Relaxed structures from a DFT study of N on O's site in Y2O3 (Ia-3)

They can include metastable forms, forms that only their symmetry keeps from distorting, and reference structures, such as a clean host or a free molecule. Many lattices were held, and may come from another functional. Learned potentials proposed many of the starting structures, and made any amorphous part.

A supercell with the defect (1 N, 47 O and 32 Y atoms, charge -1), relaxed in r2SCAN:
80
Lattice="0 10.6089 0 0 0 -10.6089 -10.6089 0 0" pbc="T T T"
Y -7.959 2.999 -10.608
Y -10.564 5.335 -10.58
Y -5.317 5.315 -10.606
Y -2.645 7.605 -10.607
Y -7.977 8.275 -10.589
O -6.793 1.379 -9.573
O -3.807 3.928 -9.566
N -9.097 6.675 -9.563
O -1.495 9.23 -9.576
O -1.053 1.49 -9.228
O -9.564 3.754 -9.231
O -4.276 6.803 -9.231
O -6.333 9.13 -9.227
O -3.926 1.038 -9.117
O -6.664 4.243 -9.114
O -1.413 6.345 -9.116
O -9.232 9.625 -9.117
Y -5.3 2.65 -8.306
Y -10.565 7.924 -8.328
Y -7.61 0.005 -7.966
Y -8.3 5.323 -7.986
Y -3.001 5.308 -7.961
Y -2.299 10.595 -7.963
Y -10.607 2.651 -7.607
Y -5.319 7.957 -7.615
O -9.229 1.042 -6.791
O -1.385 4.262 -6.8
O -6.674 6.353 -6.786
O -3.933 9.565 -6.805
O -6.346 1.5 -6.682
O -4.265 3.807 -6.68
O -1.049 9.123 -6.674
O -9.58 6.807 -6.635
O -1.501 1.375 -6.345
O -9.138 3.915 -6.327
O -3.809 6.683 -6.348
O -6.806 9.237 -6.346
Y -5.305 0.001 -5.308
Y -7.964 2.312 -5.304
Y -2.651 3 -5.306
Y -10.605 5.304 -5.304
Y -5.308 5.307 -5.306
Y -7.961 7.609 -5.303
Y -2.644 8.301 -5.313
Y -10.608 10.602 -5.308
O -3.809 1.379 -4.263
O -6.801 3.932 -4.259
O -1.5 6.681 -4.26
O -9.11 9.233 -4.261
O -9.567 1.494 -3.927
O -1.047 3.802 -3.93
O -6.341 6.802 -3.934
O -4.253 9.12 -3.938
O -6.679 1.051 -3.816
O -3.929 4.261 -3.811
O -9.231 6.349 -3.794
O -1.375 9.565 -3.806
Y -5.304 2.656 -2.998
Y 0 7.955 -2.988
Y -2.995 0 -2.653
Y -8.299 -0.001 -2.648
Y -7.611 5.311 -2.642
Y -2.303 5.3 -2.641
Y -0.003 2.656 -2.303
Y -5.299 7.959 -2.311
O -1.379 1.039 -1.498
O -9.225 4.243 -1.512
O -3.923 6.344 -1.492
O -6.657 9.586 -1.525
O -4.259 1.499 -1.382
O -6.342 3.813 -1.379
O -1.058 6.801 -1.388
O -9.571 9.133 -1.393
O -1.51 3.91 -1.063
O -6.759 6.696 -1.082
O -9.109 1.378 -1.047
O -3.8 9.233 -1.049
Y -2.648 2.31 -0.002
Y -10.605 10.607 0.001
Y -5.308 10.604 -0.007

A supercell with the defect (1 N, 47 O and 32 Y atoms, charge -1), relaxed in HSE06:
80
Lattice="0 10.6089 0 0 0 -10.6089 -10.6089 0 0" pbc="T T T"
Y -10.561 5.338 -10.579
Y -5.316 5.314 -10.607
Y -2.644 7.603 -10.606
Y -7.979 8.272 -10.587
Y -10.605 10.606 -10.607
O -6.791 1.378 -9.57
O -3.81 3.927 -9.564
N -9.101 6.675 -9.56
O -1.492 9.231 -9.573
O -1.054 1.489 -9.229
O -9.561 3.754 -9.232
O -4.273 6.799 -9.231
O -6.337 9.133 -9.227
O -3.926 1.04 -9.12
O -6.665 4.241 -9.118
O -1.413 6.347 -9.118
O -9.231 9.62 -9.119
Y -5.301 2.65 -8.309
Y -10.564 7.922 -8.33
Y -7.609 0.005 -7.966
Y -8.301 5.325 -7.989
Y -3.003 5.308 -7.961
Y -2.296 10.596 -7.962
Y -10.606 2.652 -7.606
Y -5.319 7.957 -7.613
O -9.229 1.044 -6.789
O -1.385 4.261 -6.797
O -6.674 6.355 -6.784
O -3.932 9.564 -6.803
O -6.349 1.498 -6.683
O -4.262 3.808 -6.68
O -1.052 9.128 -6.673
O -9.576 6.805 -6.636
O -3.812 6.683 -6.35
O -1.497 1.377 -6.347
O -9.142 3.914 -6.331
O -6.802 9.237 -6.347
Y -5.306 0.001 -5.308
Y -7.965 2.31 -5.305
Y -2.651 3.002 -5.306
Y -10.604 5.305 -5.305
Y -5.308 5.308 -5.306
Y -7.961 7.607 -5.303
Y -2.644 8.303 -5.313
Y 0 10.603 -5.308
O -3.812 1.379 -4.262
O -6.798 3.931 -4.258
O -1.496 6.682 -4.259
O -9.114 9.233 -4.26
O -9.565 1.492 -3.926
O -1.048 3.806 -3.93
O -6.344 6.8 -3.934
O -4.253 9.122 -3.937
O -6.68 1.053 -3.818
O -3.928 4.259 -3.812
O -9.23 6.351 -3.796
O -1.377 9.564 -3.808
Y -5.305 2.656 -3.001
Y -0.001 7.955 -2.99
Y -2.998 0 -2.653
Y -7.608 5.311 -2.642
Y -2.3 5.301 -2.64
Y -8.302 10.607 -2.648
Y -0.003 2.657 -2.301
Y -5.3 7.959 -2.308
O -1.38 1.041 -1.496
O -9.224 4.241 -1.511
O -3.92 6.346 -1.489
O -6.658 9.582 -1.524
O -4.259 1.496 -1.383
O -6.344 3.815 -1.38
O -1.059 6.8 -1.388
O -9.569 9.134 -1.393
O -1.508 3.91 -1.065
O -6.753 6.694 -1.082
O -9.112 1.378 -1.049
O -3.804 9.232 -1.05
Y -2.648 2.308 -0.003
Y -7.96 3.001 0.001
Y -5.309 10.603 -0.007

A supercell with the defect (1 N, 47 O and 32 Y atoms, charge -1), relaxed in PBEsol:
80
Lattice="0 10.6089 0 0 0 -10.6089 -10.6089 0 0" pbc="T T T"
Y -10.562 5.337 -10.58
Y -5.317 5.315 -10.606
Y -2.644 7.6 -10.607
Y -7.979 8.28 -10.587
Y -10.605 10.605 -10.607
O -6.787 1.38 -9.569
O -3.814 3.926 -9.565
N -9.103 6.677 -9.559
O -1.488 9.228 -9.572
O -1.054 1.485 -9.227
O -9.561 3.762 -9.229
O -4.271 6.795 -9.229
O -6.336 9.135 -9.225
O -3.924 1.041 -9.123
O -6.667 4.239 -9.122
O -1.412 6.346 -9.123
O -9.228 9.618 -9.123
Y -5.3 2.65 -8.312
Y -10.564 7.922 -8.332
Y -7.604 0.004 -7.966
Y -8.304 5.323 -7.987
Y -3.006 5.308 -7.962
Y -2.292 10.597 -7.962
Y -10.606 2.653 -7.602
Y -5.319 7.957 -7.609
O -9.227 1.044 -6.786
O -1.387 4.26 -6.793
O -6.676 6.356 -6.781
O -3.93 9.564 -6.798
O -6.349 1.494 -6.684
O -4.262 3.813 -6.682
O -1.053 9.132 -6.673
O -9.575 6.8 -6.64
O -3.815 6.685 -6.351
O -1.493 1.379 -6.347
O -9.145 3.912 -6.329
O -6.798 9.235 -6.347
Y -5.305 0.002 -5.308
Y -7.964 2.306 -5.304
Y -2.651 3.006 -5.307
Y -10.605 5.304 -5.304
Y -5.307 5.308 -5.307
Y -7.961 7.604 -5.303
Y -2.644 8.308 -5.312
Y 0 10.603 -5.307
O -3.816 1.382 -4.261
O -6.794 3.93 -4.258
O -1.491 6.684 -4.258
O -9.119 9.231 -4.26
O -9.564 1.488 -3.925
O -1.049 3.81 -3.929
O -6.344 6.796 -3.932
O -4.252 9.127 -3.935
O -6.682 1.054 -3.821
O -3.927 4.259 -3.817
O -9.228 6.352 -3.801
O -1.379 9.563 -3.811
Y -5.304 2.656 -3.005
Y -0.001 7.955 -2.994
Y -3.002 0 -2.653
Y -7.605 5.311 -2.642
Y -2.297 5.3 -2.641
Y -8.306 10.608 -2.648
Y -0.004 2.657 -2.297
Y -5.3 7.96 -2.305
O -1.382 1.04 -1.491
O -9.223 4.239 -1.506
O -3.92 6.347 -1.485
O -6.66 9.583 -1.519
O -4.258 1.492 -1.384
O -6.344 3.819 -1.382
O -1.06 6.796 -1.39
O -9.569 9.136 -1.393
O -1.504 3.908 -1.067
O -6.755 6.696 -1.084
O -3.808 9.231 -1.051
O -9.117 1.379 -1.049
Y -2.648 2.304 -0.003
Y -7.96 3.004 0.001
Y -5.308 10.603 -0.007

A supercell with the defect (1 N, 47 O and 32 Y atoms, charge -1), relaxed in RPBE:
80
Lattice="0 10.6089 0 0 0 -10.6089 -10.6089 0 0" pbc="T T T"
Y -10.56 5.339 -10.58
Y -5.318 5.315 -10.606
Y -2.645 7.605 -10.606
Y -7.979 8.271 -10.587
Y -10.606 10.606 -10.608
O -6.799 1.375 -9.576
O -3.802 3.931 -9.572
N -9.094 6.674 -9.562
O -1.501 9.233 -9.58
O -1.048 1.498 -9.232
O -9.568 3.749 -9.235
O -4.279 6.808 -9.233
O -6.33 9.122 -9.23
O -3.928 1.034 -9.11
O -6.663 4.246 -9.108
O -1.408 6.34 -9.11
O -9.235 9.626 -9.109
Y -5.3 2.649 -8.306
Y -10.563 7.922 -8.328
Y -7.61 0.005 -7.965
Y -8.3 5.324 -7.987
Y -3.001 5.308 -7.962
Y -2.298 10.596 -7.962
Y -10.606 2.653 -7.608
Y -5.319 7.957 -7.615
O -9.231 1.039 -6.798
O -1.382 4.267 -6.806
O -6.672 6.349 -6.794
O -3.935 9.571 -6.812
O -6.343 1.507 -6.679
O -4.268 3.799 -6.677
O -1.045 9.118 -6.672
O -9.584 6.814 -6.633
O -1.506 1.373 -6.34
O -9.132 3.918 -6.324
O -3.803 6.68 -6.345
O -6.811 9.24 -6.34
Y -5.305 0.002 -5.308
Y -7.965 2.313 -5.304
Y -2.651 3 -5.306
Y -10.605 5.304 -5.304
Y -5.307 5.308 -5.307
Y -7.96 7.61 -5.303
Y -2.643 8.301 -5.313
Y 0.001 10.602 -5.308
O -3.803 1.377 -4.268
O -6.806 3.935 -4.264
O -1.505 6.679 -4.264
O -9.105 9.236 -4.266
O -9.571 1.5 -3.929
O -1.042 3.797 -3.933
O -6.337 6.809 -3.938
O -4.258 9.113 -3.941
O -6.677 1.047 -3.809
O -3.931 4.266 -3.804
O -9.233 6.345 -3.788
O -1.374 9.57 -3.8
Y -5.304 2.656 -2.999
Y -0.001 7.955 -2.988
Y -2.996 0 -2.653
Y -7.61 5.311 -2.643
Y -2.303 5.3 -2.64
Y -8.299 10.607 -2.648
Y -0.003 2.657 -2.303
Y -5.299 7.96 -2.311
O -1.377 1.034 -1.504
O -9.226 4.247 -1.519
O -3.925 6.34 -1.498
O -6.655 9.59 -1.532
O -4.264 1.505 -1.379
O -6.337 3.806 -1.377
O -1.054 6.809 -1.385
O -9.575 9.123 -1.388
O -1.515 3.914 -1.058
O -6.767 6.693 -1.077
O -9.104 1.375 -1.042
O -3.795 9.235 -1.044
Y -2.648 2.311 -0.003
Y -7.959 2.999 0
Y -5.308 10.603 -0.007
